Relaxed surfaces of Hf5Ga3 (P63/mcm)

Miller indices refer to the conventional cell with roughly a = 8.0 Å, c = 5.7 Å. A slab's termination, or an adsorbate's site, needn't be the most stable one. Unless it was free, the lattice is the bulk crystal's, which may come from another functional.

A (11-22) slab (24 Ga and 40 Hf atoms), relaxed in RPBE:
64
Lattice="9.9087 0 0 0 13.9801 0 0 0 23.3621" pbc="T T F"
Ga 0.13 0 7.602
Ga 9.236 4.257 7.773
Ga 9.236 9.723 7.773
Hf 5.166 1.631 7.996
Hf 5.166 12.349 7.996
Hf 6.401 4.529 8.15
Hf 6.401 9.451 8.15
Hf 1.358 2.441 8.171
Hf 1.358 11.539 8.171
Ga 3.687 4.175 8.289
Ga 3.687 9.805 8.289
Ga 2.867 0 8.438
Hf 9.269 6.99 8.399
Hf 3.983 6.99 8.547
Hf 8.221 1.705 8.873
Hf 8.221 12.275 8.873
Ga 6.67 6.99 9.618
Hf 1.665 5.262 9.929
Hf 1.665 8.718 9.929
Hf 3.315 2.184 10.388
Ga 6.172 2.775 10.43
Hf 8.302 4.7 10.418
Hf 8.302 9.28 10.418
Ga 6.172 11.205 10.43
Hf 3.315 11.796 10.388
Hf 0.624 0 10.552
Hf 5.863 0 10.598
Ga 0.486 2.782 10.868
Ga 0.486 11.198 10.868
Hf 4.928 5.281 11.041
Hf 4.928 8.699 11.041
Ga 9.828 6.99 11.206
Ga 3.368 0 12.156
Hf 8.268 1.709 12.321
Hf 8.268 12.271 12.321
Ga 2.802 4.208 12.494
Ga 2.802 9.772 12.494
Hf 2.663 6.99 12.81
Hf 7.333 6.99 12.764
Hf 4.894 2.29 12.944
Ga 7.024 4.215 12.932
Ga 7.024 9.765 12.932
Hf 4.894 11.69 12.944
Hf 9.881 4.806 12.974
Hf 9.881 9.175 12.974
Hf 1.622 1.728 13.433
Hf 1.622 12.252 13.433
Ga 6.527 0 13.744
Hf 4.975 5.285 14.489
Hf 4.975 8.695 14.489
Hf 9.213 0 14.815
Ga 0.421 6.99 14.924
Hf 3.928 0 14.963
Ga 9.509 2.815 15.074
Ga 9.509 11.165 15.074
Hf 6.795 2.461 15.212
Hf 1.929 4.549 15.191
Hf 1.929 9.431 15.191
Hf 6.795 11.519 15.212
Hf 8.03 5.359 15.366
Hf 8.03 8.621 15.366
Ga 3.96 2.733 15.589
Ga 3.96 11.247 15.589
Ga 3.157 6.99 15.76

A (11-22) slab with H added as an adsorbate (24 Ga, 1 H and 40 Hf atoms), relaxed in RPBE with the first 32 atoms held:
65
Lattice="9.9087 0 0 0 13.9801 0 0 0 23.3621" pbc="T T F"
Ga 0.13 0 6.352
Ga 9.236 4.257 6.523
Ga 9.236 9.723 6.523
Hf 5.166 1.631 6.746
Hf 5.166 12.349 6.746
Hf 1.358 2.441 6.921
Hf 6.401 4.529 6.9
Hf 6.401 9.451 6.9
Hf 1.358 11.539 6.921
Ga 3.687 4.175 7.039
Ga 3.687 9.805 7.039
Hf 9.269 6.99 7.149
Ga 2.867 0 7.188
Hf 3.983 6.99 7.297
Hf 8.221 1.705 7.623
Hf 8.221 12.275 7.623
Ga 6.67 6.99 8.368
Hf 1.665 5.262 8.679
Hf 1.665 8.718 8.679
Hf 3.315 2.184 9.138
Hf 3.315 11.796 9.138
Ga 6.172 2.775 9.18
Hf 8.302 4.7 9.168
Hf 8.302 9.28 9.168
Ga 6.172 11.205 9.18
Hf 0.624 0 9.302
Hf 5.863 0 9.348
Ga 0.486 2.782 9.618
Ga 0.486 11.198 9.618
Hf 4.928 5.281 9.791
Hf 4.928 8.699 9.791
Ga 9.828 6.99 9.956
Ga 3.365 13.979 10.904
Hf 8.267 1.703 11.073
Hf 8.272 12.261 11.067
Ga 2.802 9.774 11.237
Ga 2.815 4.206 11.265
Hf 7.335 6.982 11.526
Hf 2.659 7.001 11.552
Hf 4.912 2.28 11.684
Ga 7.028 4.212 11.678
Hf 9.887 4.808 11.713
Hf 9.887 9.19 11.721
Ga 7.027 9.756 11.678
Hf 4.896 11.681 11.694
Hf 1.616 1.722 12.199
Hf 1.618 12.254 12.177
Ga 6.533 13.963 12.488
Hf 4.988 8.67 13.229
Hf 4.988 5.238 13.284
Hf 9.201 13.974 13.57
Ga 0.434 7.003 13.66
Hf 3.948 13.939 13.706
Ga 9.478 2.808 13.815
Ga 9.526 11.159 13.838
Hf 1.955 9.428 13.933
Hf 6.743 2.455 13.961
Hf 1.894 4.558 13.951
Hf 6.812 11.507 13.957
Hf 8.072 5.354 14.099
Hf 8.04 8.613 14.118
Ga 3.853 2.667 14.271
Ga 3.993 11.222 14.352
Ga 3.167 6.982 14.499
H 6.351 4.402 14.719

A (11-22) slab with H added as an adsorbate (24 Ga, 1 H and 40 Hf atoms), relaxed in RPBE with the first 32 atoms held:
65
Lattice="9.9087 0 0 0 13.9801 0 0 0 23.3621" pbc="T T F"
Ga 0.13 0 6.352
Ga 9.236 4.257 6.523
Ga 9.236 9.723 6.523
Hf 5.166 1.631 6.746
Hf 5.166 12.349 6.746
Hf 1.358 2.441 6.921
Hf 6.401 4.529 6.9
Hf 6.401 9.451 6.9
Hf 1.358 11.539 6.921
Ga 3.687 4.175 7.039
Ga 3.687 9.805 7.039
Hf 9.269 6.99 7.149
Ga 2.867 0 7.188
Hf 3.983 6.99 7.297
Hf 8.221 1.705 7.623
Hf 8.221 12.275 7.623
Ga 6.67 6.99 8.368
Hf 1.665 5.262 8.679
Hf 1.665 8.718 8.679
Hf 3.315 2.184 9.138
Hf 3.315 11.796 9.138
Ga 6.172 2.775 9.18
Hf 8.302 4.7 9.168
Hf 8.302 9.28 9.168
Ga 6.172 11.205 9.18
Hf 0.624 0 9.302
Hf 5.863 0 9.348
Ga 0.486 2.782 9.618
Ga 0.486 11.198 9.618
Hf 4.928 5.281 9.791
Hf 4.928 8.699 9.791
Ga 9.828 6.99 9.956
Ga 3.352 0 10.91
Hf 8.275 1.723 11.058
Hf 8.275 12.257 11.058
Ga 2.797 4.211 11.241
Ga 2.797 9.77 11.24
Hf 7.33 6.99 11.527
Hf 2.657 6.99 11.55
Hf 4.886 2.3 11.685
Ga 7.021 4.211 11.688
Hf 9.884 4.795 11.718
Hf 9.884 9.185 11.718
Ga 7.021 9.769 11.688
Hf 4.886 11.681 11.685
Hf 1.607 1.738 12.178
Hf 1.607 12.242 12.178
Ga 6.536 0 12.396
Hf 4.958 5.282 13.233
Hf 4.958 8.699 13.233
H 1.401 0 13.399
Hf 9.13 0 13.568
Hf 4.116 0 13.712
Ga 0.405 6.99 13.673
Ga 9.482 2.802 13.819
Ga 9.482 11.178 13.819
Hf 1.923 4.53 13.933
Hf 1.923 9.451 13.933
Hf 6.768 2.405 13.972
Hf 6.768 11.576 13.972
Hf 8.024 5.345 14.11
Hf 8.023 8.635 14.11
Ga 3.956 2.717 14.361
Ga 3.956 11.263 14.361
Ga 3.136 6.99 14.492
